Relaxed structures from a DFT study of the Al vacancy at the threading mixed (a+c) dislocation in AlN (P63mc)

They can include metastable forms and reference structures, such as a clean host or a free molecule. Learned potentials proposed many of the starting structures, and made any amorphous part.

The defect in the dipole's cell (Al335N336, charge -3), relaxed in r2SCAN:
671
Lattice="18.421 -18.8895 1.8583 18.7425 18.8895 -2.6399 0 0 9.9566" pbc="T T T"
N 13.546 11.804 -1.688
N 21.325 8.976 -1.506
N 22.901 11.647 -1.539
N 16.71 11.749 -1.469
Al 27.561 7.148 -1.378
N 19.837 11.696 -1.422
N 15.291 14.513 -1.368
N 18.463 14.419 -1.257
N 21.559 14.374 -1.289
Al 25.959 9.812 -1.249
Al 13.503 9.955 -1.139
Al 26.154 4.571 -0.968
Al 15.121 7.213 -0.991
Al 24.467 7.191 -1.033
Al 22.893 9.865 -0.982
Al 24.482 12.51 -1.022
N 20.383 17.095 -0.995
N 17.299 17.152 -0.986
Al 18.273 7.214 -0.868
Al 21.389 7.195 -0.881
Al 16.663 9.927 -0.934
Al 19.799 9.895 -0.88
Al 15.139 12.668 -0.933
Al 16.845 4.513 -0.786
Al 23.085 4.507 -0.796
Al 18.306 12.603 -0.796
Al 21.418 12.569 -0.823
Al 34.478 1.003 -0.684
Al 27.945 2.015 -0.664
Al 19.982 4.513 -0.742
Al 31.397 1.269 -0.611
Al 18.69 1.813 -0.559
Al 21.789 1.813 -0.562
Al 24.885 1.847 -0.604
N 31.692 4.732 -0.582
Al 16.946 15.337 -0.616
Al 20.071 15.283 -0.59
Al 29.589 -0.511 -0.481
Al 23.594 -0.878 -0.341
Al 26.679 -0.796 -0.338
Al 18.897 18.008 -0.3
Al 9.503 0.616 -0.247
Al 33.206 3.754 -0.228
Al 25.462 -3.554 -0.073
N 30.387 -4.27 0.01
Al 6.574 0.783 -0.006
Al 3.496 0.866 0.038
N 7.158 4.388 0.022
Al 27.191 -6.227 0.214
Al 13.111 -3.712 0.216
Al 28.664 -3.413 0.169
N 8.844 7.117 0.316
Al 5.47 3.538 0.375
N 10.453 4.299 0.506
N 27.464 7.191 0.502
N 10.408 9.931 0.477
Al 30.357 -6.112 0.568
N 8.707 -4.76 0.621
N 25.908 9.848 0.635
Al 11.778 -6.476 0.706
Al 8.812 3.249 0.716
Al 7.215 6.184 0.705
N 11.982 7.144 0.66
N 7.174 -7.329 0.805
Al 10.312 -3.857 0.801
N 29.18 4.496 0.794
N 13.53 9.959 0.778
N 32.64 -1.576 0.918
N 26.056 4.558 0.903
N 15.147 7.212 0.922
N 24.435 7.196 0.857
N 22.863 9.879 0.911
N 24.421 12.546 0.868
Al 10.267 -9.081 0.982
N 13.711 4.452 0.959
Al 29.05 6.38 0.953
N 18.286 7.21 1.036
N 21.383 7.193 1.015
N 16.677 9.931 0.974
N 19.792 9.901 1.02
N 15.16 12.675 0.976
Al 32.216 -3.387 1.102
N 16.874 4.501 1.122
N 23.069 4.494 1.101
Al 10.375 6.143 1.056
Al 27.484 8.968 1.054
N 18.294 12.618 1.107
N 21.381 12.589 1.074
Al 8.758 -6.461 1.209
N 5.828 -4.588 1.156
N 34.519 1.024 1.216
N 27.98 1.929 1.206
N 19.994 4.501 1.16
Al 11.943 8.988 1.21
N 29.585 -0.747 1.326
N 31.454 1.328 1.287
N 12.572 1.677 1.291
N 15.631 1.772 1.318
N 18.719 1.798 1.345
N 21.812 1.794 1.34
N 24.913 1.817 1.302
N 20.018 15.312 1.311
N 16.909 15.351 1.289
Al 13.57 6.278 1.423
Al 26.004 6.334 1.378
Al 24.421 8.974 1.402
Al 13.519 11.795 1.373
N 7.834 -1.974 1.483
N 9.563 1.361 1.471
Al 12.167 3.475 1.503
Al 27.575 3.695 1.469
Al 15.085 9.034 1.471
Al 22.923 11.649 1.549
N 4.728 -1.837 1.586
N 14.344 -0.979 1.617
N 17.431 -0.92 1.574
N 20.522 -0.913 1.556
N 23.61 -0.904 1.559
N 26.68 -0.852 1.561
Al 34.251 -0.801 1.583
N 33.278 3.791 1.643
Al 16.725 6.318 1.609
Al 22.946 6.296 1.586
Al 18.231 9.015 1.596
Al 21.345 8.986 1.575
Al 16.697 11.732 1.599
N 18.845 18.043 1.599
N 22.324 -14.391 1.701
N 19.173 -14.348 1.69
Al 7.429 -3.778 1.686
Al 15.324 3.588 1.716
Al 24.638 3.627 1.72
Al 19.853 6.308 1.66
Al 19.837 11.687 1.655
Al 15.257 14.462 1.689
N 16.069 -14.292 1.801
N 19.229 -3.616 1.762
N 22.336 -3.619 1.758
N 25.473 -3.595 1.837
N 11.273 -1.065 1.763
Al 31.264 -0.495 1.782
Al 18.461 3.611 1.794
Al 21.567 3.604 1.791
Al 18.442 14.393 1.815
Al 21.548 14.354 1.792
Al 18.832 -17.977 1.912
N 17.803 -11.657 1.92
N 20.915 -11.692 1.854
N 24.077 -11.738 1.936
N 19.413 -8.997 1.94
N 22.537 -9.019 1.937
N 17.826 -6.311 1.949
N 20.925 -6.317 1.881
N 24.055 -6.317 1.937
N 16.154 -3.629 1.858
N 6.616 0.845 1.908
N 3.52 0.895 1.937
Al 29.753 1.93 1.947
Al 4.412 -3.647 1.965
Al 14.119 0.847 1.987
Al 17.199 0.898 1.997
Al 20.294 0.902 2.002
Al 23.403 0.914 1.985
Al 26.547 0.977 1.957
Al 33.063 1.985 1.95
N 30.028 3.909 1.995
N 16.319 -8.988 2.092
N 25.687 -9.02 2.073
N 27.208 -6.262 2.125
N 13.105 -3.711 2.087
N 28.66 -3.512 2.08
Al 11.111 0.724 2.125
Al 17.27 17.114 2.085
Al 20.355 17.068 2.079
Al 17.598 -15.258 2.234
Al 20.718 -15.297 2.183
N 14.716 -11.625 2.151
N 14.756 -6.332 2.161
Al 19.002 -1.803 2.219
Al 22.101 -1.799 2.212
Al 25.206 -1.763 2.237
Al 6.385 -1.007 2.232
Al 9.651 -1.93 2.325
Al 15.915 -1.815 2.273
Al 28.319 -1.649 2.25
Al 3.248 -0.927 2.312
N 5.455 3.59 2.288
Al 19.346 -12.59 2.411
Al 22.468 -12.622 2.414
N 13.255 -8.989 2.414
Al 17.713 -4.505 2.447
Al 20.799 -4.506 2.388
Al 23.929 -4.493 2.427
Al 12.839 -1.889 2.356
Al 31.743 4.579 2.439
Al 20.968 -9.908 2.498
Al 19.385 -7.203 2.514
Al 22.494 -7.21 2.503
N 30.407 -6.132 2.489
Al 16.266 -12.555 2.55
N 11.678 -11.588 2.629
Al 17.875 -9.89 2.579
Al 24.099 -9.933 2.561
Al 25.64 -7.192 2.622
N 11.709 -6.378 2.583
Al 14.67 -4.529 2.626
Al 27.107 -4.42 2.59
Al 5.133 1.747 2.622
Al 2.035 1.799 2.63
N 8.663 3.629 2.62
N 7.205 6.292 2.615
Al 16.317 -7.205 2.664
N 10.114 -3.738 2.72
Al 8.203 1.739 2.653
Al 14.818 -9.883 2.827
Al 27.245 -9.939 2.767
N 28.933 6.426 2.807
Al 13.224 -12.532 2.906
N 10.195 -9.019 2.859
Al 28.798 -7.11 2.884
N 27.417 8.977 2.942
Al 13.291 -7.224 2.992
N 32.16 -3.433 2.98
N 10.426 6.185 2.973
N 8.684 -6.391 3.092
Al 11.679 -4.572 3.062
Al 30.409 -4.289 3.078
Al 7.083 4.458 3.066
N 11.977 8.988 3.128
Al 11.783 -9.865 3.245
N 27.47 3.67 3.316
N 13.594 6.271 3.335
N 25.942 6.308 3.272
N 24.378 8.963 3.292
N 13.546 11.804 3.292
Al 10.258 -7.27 3.448
N 12.143 3.494 3.405
Al 28.975 4.703 3.441
Al 8.804 7.114 3.375
N 15.102 9.034 3.382
N 22.902 11.655 3.441
N 34.21 -0.774 3.478
Al 10.39 4.331 3.535
N 16.722 6.307 3.516
N 22.9 6.276 3.482
N 18.229 9.013 3.5
N 21.323 8.98 3.473
Al 10.379 9.93 3.538
N 16.712 11.746 3.509
N 7.293 -3.68 3.57
N 15.308 3.573 3.626
N 24.566 3.596 3.617
N 19.829 6.293 3.561
Al 27.487 7.261 3.641
N 19.836 11.696 3.556
N 15.298 14.502 3.605
N 31.258 -0.523 3.656
N 18.431 3.589 3.7
N 21.519 3.577 3.692
Al 11.951 7.146 3.722
Al 25.947 9.863 3.731
N 18.463 14.418 3.721
N 21.556 14.373 3.688
N 18.859 -17.952 3.813
Al 8.842 -4.652 3.763
N 33.068 2.021 3.827
Al 13.503 9.956 3.84
Al 7.229 -7.28 3.895
N 4.328 -3.61 3.858
N 14.093 0.814 3.89
N 17.168 0.868 3.898
N 20.256 0.873 3.904
N 23.356 0.88 3.886
N 26.495 0.966 3.862
N 29.686 1.619 3.876
Al 24.445 7.208 3.944
Al 32.605 -1.656 3.968
N 11.095 0.66 4.02
Al 13.651 4.468 4.015
Al 15.119 7.214 3.988
Al 16.663 9.926 4.045
Al 22.886 9.874 3.998
Al 24.477 12.528 3.963
Al 15.142 12.662 4.046
N 17.293 17.147 3.989
N 20.375 17.092 3.981
N 20.727 -15.267 4.087
N 17.62 -15.227 4.131
N 18.971 -1.833 4.121
N 22.069 -1.828 4.115
N 25.175 -1.79 4.14
N 28.276 -1.644 4.138
N 9.393 -1.327 4.119
N 6.259 -0.96 4.129
Al 26.075 4.582 4.057
Al 18.269 7.214 4.111
Al 21.38 7.2 4.098
Al 19.796 9.896 4.099
N 12.853 -1.992 4.244
N 15.887 -1.853 4.176
N 3.173 -0.884 4.211
Al 16.839 4.515 4.191
Al 19.969 4.514 4.238
Al 23.047 4.517 4.193
Al 18.305 12.602 4.182
Al 21.415 12.57 4.156
N 19.348 -12.564 4.309
N 22.471 -12.587 4.319
Al 5.848 -4.602 4.251
N 17.683 -4.533 4.343
N 20.777 -4.524 4.289
N 23.917 -4.508 4.336
Al 34.514 0.97 4.298
Al 31.505 1.2 4.335
Al 27.921 2.108 4.32
N 16.263 -12.522 4.438
N 20.964 -9.892 4.399
N 19.368 -7.208 4.411
N 22.487 -7.207 4.407
Al 12.491 1.715 4.368
Al 15.581 1.793 4.384
Al 18.685 1.815 4.418
Al 21.787 1.813 4.414
Al 24.882 1.848 4.365
N 31.725 4.561 4.38
Al 16.947 15.333 4.364
Al 20.068 15.282 4.389
Al 17.374 -17.043 4.525
N 17.862 -9.879 4.472
N 24.101 -9.899 4.47
N 25.652 -7.189 4.537
N 14.634 -4.577 4.514
N 27.112 -4.427 4.506
Al 7.733 -2.026 4.529
Al 29.578 -0.413 4.501
N 8.088 1.695 4.504
N 1.98 1.842 4.528
N 5.049 1.799 4.52
N 16.286 -7.221 4.556
Al 11.255 -1.151 4.632
Al 20.498 -0.893 4.633
Al 23.594 -0.878 4.638
Al 26.673 -0.79 4.642
N 14.785 -9.883 4.713
N 27.27 -9.925 4.684
Al 4.69 -1.871 4.651
Al 14.302 -0.943 4.704
Al 17.402 -0.895 4.652
Al 33.34 3.697 4.691
Al 18.891 18.006 4.679
Al 19.211 -14.379 4.764
Al 22.336 -14.418 4.768
N 13.183 -12.502 4.794
N 28.828 -7.118 4.804
Al 19.212 -3.597 4.84
Al 22.317 -3.597 4.832
Al 9.416 0.506 4.814
Al 16.134 -14.321 4.871
Al 20.925 -11.703 4.93
N 13.24 -7.244 4.87
N 11.603 -4.626 4.948
Al 16.146 -3.603 4.937
Al 25.455 -3.553 4.909
Al 17.833 -11.674 5.001
Al 24.057 -11.722 5.002
Al 19.42 -8.995 5.019
Al 22.527 -9.008 5.01
Al 17.827 -6.298 5.031
Al 20.916 -6.302 4.957
Al 24.039 -6.296 5.008
N 30.385 -4.28 4.975
Al 6.525 0.772 4.983
Al 3.492 0.867 5.014
N 7.054 4.46 4.973
N 11.733 -9.869 5.123
Al 25.667 -9.01 5.14
Al 28.66 -3.437 5.121
Al 14.773 -11.666 5.241
Al 16.346 -8.991 5.179
Al 27.188 -6.227 5.195
Al 13.146 -3.656 5.189
N 10.197 -7.287 5.32
Al 14.782 -6.311 5.256
N 28.966 4.664 5.281
N 8.827 7.122 5.297
Al 5.423 3.543 5.361
N 10.392 4.311 5.437
Al 13.307 -8.989 5.509
Al 30.357 -6.113 5.545
Al 8.619 3.489 5.531
Al 30.47 3.72 5.488
N 27.469 7.234 5.519
N 10.407 9.936 5.456
N 8.746 -4.642 5.624
N 11.974 7.14 5.643
N 25.91 9.862 5.617
Al 11.774 -11.6 5.741
Al 11.759 -6.366 5.655
Al 7.182 6.223 5.702
N 7.178 -7.277 5.776
N 24.436 7.195 5.829
N 13.528 9.959 5.758
N 32.628 -1.606 5.874
N 13.693 4.43 5.935
N 26.134 4.541 5.946
Al 29.054 6.367 5.916
N 15.141 7.205 5.901
N 22.865 9.881 5.89
N 24.425 12.555 5.852
Al 10.253 -9.017 5.955
Al 10.302 -3.802 6.022
Al 10.366 6.136 6.026
N 18.285 7.208 6.015
N 21.385 7.193 5.995
N 16.676 9.929 5.953
N 19.792 9.901 5.999
N 15.162 12.675 5.956
N 5.832 -4.575 6.136
Al 32.226 -3.415 6.076
N 16.869 4.496 6.101
N 19.995 4.5 6.14
N 23.078 4.499 6.085
Al 27.489 8.995 6.052
N 18.294 12.619 6.085
N 21.382 12.59 6.053
Al 8.757 -6.398 6.183
N 34.523 1.017 6.201
N 31.516 1.289 6.195
N 27.973 2.02 6.205
Al 11.941 8.987 6.188
N 12.519 1.631 6.271
N 15.611 1.761 6.29
N 18.711 1.796 6.321
N 21.808 1.795 6.315
N 24.896 1.818 6.26
N 20.017 15.313 6.29
N 16.909 15.356 6.27
N 17.338 -17.006 6.421
N 7.769 -1.947 6.409
N 29.545 -0.476 6.357
Al 13.563 6.267 6.4
Al 26.009 6.34 6.358
Al 15.083 9.031 6.449
Al 24.424 8.975 6.38
Al 13.52 11.796 6.352
N 11.223 -1.38 6.518
N 20.516 -0.912 6.535
N 23.607 -0.9 6.538
N 26.669 -0.816 6.527
Al 12.161 3.455 6.504
Al 22.925 11.652 6.528
N 4.707 -1.842 6.554
N 14.293 -1.006 6.612
N 17.415 -0.924 6.555
Al 34.248 -0.806 6.56
N 9.419 0.57 6.649
Al 27.786 3.829 6.589
N 33.359 3.772 6.571
Al 16.723 6.314 6.589
Al 19.854 6.307 6.64
Al 22.951 6.299 6.57
Al 18.231 9.013 6.575
Al 21.346 8.987 6.555
Al 16.698 11.732 6.579
Al 19.837 11.687 6.635
N 18.846 18.048 6.577
N 22.306 -14.383 6.675
N 19.185 -14.346 6.663
Al 7.406 -3.729 6.69
N 19.229 -3.617 6.74
N 22.337 -3.616 6.737
Al 15.323 3.58 6.697
Al 24.666 3.627 6.685
Al 15.258 14.464 6.672
N 16.119 -14.289 6.755
N 20.915 -11.686 6.831
N 16.155 -3.637 6.832
N 25.479 -3.578 6.817
Al 31.31 -0.522 6.75
Al 18.462 3.609 6.774
Al 21.575 3.605 6.771
Al 18.441 14.395 6.795
Al 21.548 14.355 6.772
Al 18.842 -17.984 6.892
N 17.812 -11.658 6.895
N 24.062 -11.714 6.915
N 19.415 -8.995 6.917
N 22.535 -9.009 6.916
N 17.828 -6.315 6.927
N 20.926 -6.314 6.859
N 24.058 -6.309 6.915
Al 4.401 -3.647 6.944
N 6.529 0.804 6.858
N 3.505 0.893 6.914
Al 26.525 1.02 6.916
N 28.678 -3.453 7.014
Al 14.116 0.83 6.983
Al 17.192 0.895 6.978
Al 20.291 0.904 6.979
Al 23.4 0.92 6.964
Al 29.687 1.518 6.976
Al 33.055 1.992 6.952
N 14.732 -11.662 7.124
N 16.324 -9.001 7.07
N 25.687 -9.009 7.052
N 14.77 -6.349 7.142
N 27.216 -6.241 7.105
N 13.129 -3.763 7.064
Al 11.175 0.543 7.097
Al 17.274 17.125 7.067
Al 20.354 17.071 7.059
Al 17.629 -15.264 7.208
Al 20.716 -15.298 7.164
Al 18.996 -1.803 7.199
Al 22.099 -1.797 7.191
Al 25.208 -1.746 7.219
Al 28.304 -1.593 7.198
Al 9.383 -1.287 7.219
Al 6.323 -1.019 7.237
Al 15.895 -1.826 7.26
Al 3.233 -0.928 7.29
N 30.414 3.521 7.28
N 5.45 3.57 7.269
Al 19.353 -12.589 7.389
Al 22.462 -12.615 7.392
N 13.27 -9.011 7.386
Al 17.715 -4.508 7.427
Al 20.801 -4.504 7.367
Al 23.935 -4.485 7.406
Al 12.787 -1.979 7.401
N 8.642 3.476 7.405
Al 16.292 -12.566 7.532
Al 20.969 -9.904 7.477
Al 24.095 -9.918 7.543
Al 19.388 -7.202 7.493
Al 22.496 -7.204 7.482
N 11.726 -6.415 7.52
N 30.407 -6.121 7.47
Al 8.159 1.622 7.523
N 11.713 -11.613 7.603
Al 17.882 -9.893 7.558
Al 16.326 -7.219 7.646
Al 25.646 -7.179 7.601
Al 14.689 -4.553 7.621
Al 27.129 -4.386 7.565
Al 5.113 1.738 7.62
Al 2.028 1.799 7.611
Al 31.927 4.56 7.561
N 7.221 6.235 7.611
Al 27.243 -9.933 7.745
Al 14.824 -9.908 7.799
N 10.21 -9.023 7.833
N 10.173 -3.747 7.801
N 29.028 6.193 7.815
Al 13.249 -12.572 7.855
Al 28.799 -7.103 7.864
N 27.442 8.906 7.932
Al 13.298 -7.251 7.961
N 32.167 -3.439 7.955
N 10.424 6.149 7.954
N 8.69 -6.395 8.056
Al 11.716 -4.647 8.083
Al 30.425 -4.279 8.072
Al 7.136 4.36 8.064
N 11.976 8.982 8.105
Al 11.795 -9.885 8.22
N 25.957 6.291 8.233
N 13.598 6.265 8.31
N 24.379 8.941 8.267
Al 10.27 -7.271 8.425
N 12.16 3.486 8.388
Al 8.809 7.097 8.356
N 15.102 9.033 8.359
N 34.22 -0.759 8.454
N 27.743 3.743 8.5
N 16.725 6.306 8.495
N 19.834 6.292 8.54
N 22.914 6.269 8.464
N 18.23 9.013 8.478
Al 10.38 9.926 8.517
N 7.292 -3.65 8.554
N 31.298 -0.524 8.617
N 15.317 3.566 8.604
N 24.622 3.586 8.574
Al 10.439 4.313 8.557
Al 8.828 -4.649 8.733
N 18.44 3.588 8.679
N 21.539 3.577 8.671
Al 11.956 7.139 8.7
N 18.857 -17.955 8.792
N 4.325 -3.608 8.836
N 26.465 0.968 8.821
N 29.568 1.326 8.849
N 33.005 2.057 8.839
Al 29.554 4.418 8.762
Al 7.234 -7.27 8.882
N 11.188 0.56 8.924
N 14.124 0.796 8.87
N 17.177 0.865 8.876
N 20.259 0.874 8.881
N 23.356 0.886 8.869
Al 32.633 -1.633 8.973
N 9.26 -1.135 9.05
Al 13.665 4.463 9.002
N 20.734 -15.269 9.069
N 17.646 -15.232 9.107
N 18.968 -1.833 9.099
N 22.067 -1.828 9.093
N 25.171 -1.789 9.121
N 28.239 -1.679 9.073
N 6.241 -0.971 9.138
Al 5.853 -4.59 9.233
N 15.875 -1.863 9.155
N 3.168 -0.885 9.191
N 19.359 -12.565 9.287
N 22.477 -12.593 9.296
N 17.684 -4.535 9.322
N 20.779 -4.524 9.268
N 23.92 -4.509 9.314
N 12.794 -2.04 9.279
N 16.291 -12.534 9.42
N 20.969 -9.894 9.378
N 19.371 -7.209 9.39
N 22.492 -7.211 9.387
Al 12.508 1.649 9.36
N 8.059 1.68 9.352
Al 15.593 1.785 9.372
Al 17.373 -17.045 9.504
N 17.87 -9.882 9.451
N 24.11 -9.915 9.452
N 16.294 -7.23 9.535
N 25.655 -7.192 9.514
N 14.644 -4.598 9.506
N 27.126 -4.425 9.483
N 1.979 1.841 9.51
N 5.057 1.788 9.519
Al 7.755 -1.998 9.553
Al 4.684 -1.87 9.644
Al 17.392 -0.9 9.627
Al 20.496 -0.893 9.61
Al 19.221 -14.379 9.748
N 13.237 -12.544 9.717
N 14.804 -9.908 9.683
N 27.272 -9.937 9.662
Al 14.258 -0.968 9.675
Al 22.345 -14.423 9.753
N 13.261 -7.318 9.843
N 28.831 -7.121 9.782
Al 19.212 -3.598 9.817
Al 22.319 -3.597 9.809
Al 10.994 -1.569 9.848
Al 16.166 -14.331 9.864
Al 20.933 -11.706 9.909
Al 20.918 -6.304 9.936
N 11.698 -4.838 9.917
Al 16.14 -3.608 9.919
Al 17.846 -11.674 9.983
Al 24.071 -11.749 9.986
Al 19.425 -8.996 9.998
Al 22.534 -9.015 9.989
Al 17.828 -6.3 10.009
Al 24.042 -6.298 9.987
N 11.746 -9.94 10.1
Al 25.671 -9.017 10.118
Al 14.79 -11.682 10.215
Al 16.35 -8.998 10.155
Al 14.775 -6.335 10.229
N 10.202 -7.36 10.305
Al 13.318 -9.044 10.486
Al 11.805 -11.691 10.706
N 17.322 -16.998 11.4
